Relaxed point defects in AgCuCdGeSe4 (I-4)

Each is one defect in a periodic cell, named by the atoms that it adds and removes. Nearby atoms may have rearranged, and its site needn't be the most stable one. Unless it was free, the lattice is the bulk crystal's, which may come from another functional.

One interstitial Fe atom (Ag6Cd6Cu6FeGe6Se24, charge +3, atomic moments summing to 4.6 μB), relaxed in r2SCAN:
49
Lattice="2.9434 -8.8303 -5.6965 2.9434 8.8303 -5.6965 8.8303 -2.9434 5.6965" pbc="T T T"
Cd 5.892 -2.941 -8.588
Ge 8.62 0.012 -8.555
Se 7.32 -1.256 -7.054
Se 4.4 1.285 -7.11
Se 4.425 -4.595 -7.047
Cu 5.893 -5.902 -5.711
Ag 8.797 -2.896 -5.672
Cu 5.83 0.016 -5.705
Ag 3.023 3.005 -5.713
Ag 2.95 -2.971 -5.644
Ag 2.94 8.679 -5.596
Ag 8.793 3.026 -5.542
Se 4.568 -7.356 -4.362
Se 12.946 -4.451 -4.293
Se 7.095 -4.359 -4.342
Se 4.633 -1.504 -4.322
Se 10.526 -1.498 -4.339
Se 7.133 1.47 -4.317
Se 4.69 4.437 -4.303
Fe 8.815 -8.845 -2.933
Ge 5.881 -2.916 -2.859
Ge 11.795 -2.901 -2.864
Cd 2.964 -0.027 -2.887
Cd 8.845 -0.007 -2.877
Ge 5.879 2.919 -2.878
Cd 2.902 -5.833 -2.85
Cd 8.843 -5.563 -2.835
Ge 11.773 2.909 -2.82
Cd 8.836 5.546 -2.817
Se 10.319 -10.119 -1.464
Se 7.314 -7.536 -1.489
Se 4.489 -4.218 -1.413
Se 1.46 -1.68 -1.406
Se 7.363 -1.704 -1.418
Se 4.414 1.692 -1.436
Se 10.309 1.669 -1.384
Se 10.421 -4.141 -1.34
Se 7.223 4.156 -1.321
Cu 8.806 -8.825 -0.077
Cu 2.994 -2.956 -0.056
Ag 5.884 -0.01 -0.142
Cu 8.879 -2.9 -0.021
Cu 8.773 2.912 -0.03
Se 10.154 -1.422 1.337
Se 10.047 -7.332 1.371
Se 7.679 -4.445 1.372
Se 4.259 -1.419 1.5
Se 7.499 1.387 1.51
Ge 9.028 -0.021 2.86
